Relaxed point defects in In4S3Se3 (I41md)

Each is one defect in a periodic cell, named by the atoms that it adds and removes. Nearby atoms may have rearranged, and its site needn't be the most stable one. Unless it was free, the lattice is the bulk crystal's, which may come from another functional.

One interstitial Ag atom (AgIn32S24Se24), relaxed in r2SCAN+rVV10 with the lattice free:
81
Lattice="7.9062 7.9057 0 7.9327 -7.9322 0 -11.8991 11.8983 -16.5423" pbc="T T T"
Se -5.836 7.922 -16.508
Se -2.108 7.922 -16.508
S -10.028 11.877 -16.483
S -5.848 11.899 -16.483
S -2.107 11.899 -16.482
S 2.07 11.85 -16.482
Se -5.849 15.838 -16.521
Se -2.121 15.844 -16.521
In -7.931 7.929 -15.028
In -0.012 7.915 -15.028
S -3.966 5.775 -13.979
S 3.942 10.003 -13.962
S -3.978 10.068 -13.979
S -3.979 13.746 -13.962
In -2.19 3.965 -13.819
In -5.754 11.879 -13.819
In -2.204 11.879 -13.817
In 2.166 11.87 -13.817
Se 0.005 5.728 -13.672
Se -7.949 10.116 -13.672
Se -0.009 10.103 -13.673
Se -0.028 13.647 -13.673
Ag 3.948 7.909 -12.408
Se -1.835 3.943 -11.085
Se 1.825 3.968 -11.085
Se -1.848 11.886 -11.084
Se 1.811 11.864 -11.084
In 0.013 1.8 -10.969
In -0.024 6.111 -10.969
In -0.022 9.719 -10.971
In -0.015 14.031 -10.971
S 1.86 7.914 -10.856
S 6.036 7.903 -10.856
S -6.103 7.927 -10.846
S -1.84 7.916 -10.846
In 3.954 3.949 -9.609
In -3.964 3.963 -9.609
In 2.045 -0.009 -8.282
Se -0.011 1.86 -8.256
Se 7.892 6.037 -8.258
Se 0.001 6.051 -8.256
In -2.055 7.921 -8.282
Se 0.004 9.78 -8.258
S 3.96 1.863 -8.232
S -3.97 6.048 -8.232
S 3.946 6.039 -8.221
In 2.045 7.913 -8.247
In 5.851 7.905 -8.247
S 3.95 9.779 -8.221
In 7.914 3.943 -6.744
In -0.005 3.956 -6.744
S 2.113 -0.012 -5.718
S 5.809 -0.008 -5.718
S 2.102 7.913 -5.686
S 5.793 7.904 -5.686
In 3.965 -1.759 -5.55
In 3.958 1.739 -5.55
In 3.943 6.157 -5.528
In 3.953 9.661 -5.528
Se 2.187 3.947 -5.402
Se 5.713 3.947 -5.416
Se 10.115 3.938 -5.416
Se -2.197 3.965 -5.402
Se 3.971 -2.147 -2.81
Se 3.952 2.127 -2.81
Se 11.876 2.122 -2.797
Se 3.953 5.763 -2.797
In 6.153 -3.973 -2.693
In 6.137 3.937 -2.715
In 9.692 3.948 -2.715
In 1.769 3.953 -2.693
S 7.929 -2.118 -2.563
S -0.007 2.097 -2.563
S 7.919 2.087 -2.596
S 7.91 5.798 -2.596
In 3.961 -0.01 -1.352
In 11.881 -0.024 -1.352
In 7.931 -6.03 -0.012
In 7.924 -1.923 -0.012
In 7.92 1.906 -0.047
In 7.908 5.979 -0.047
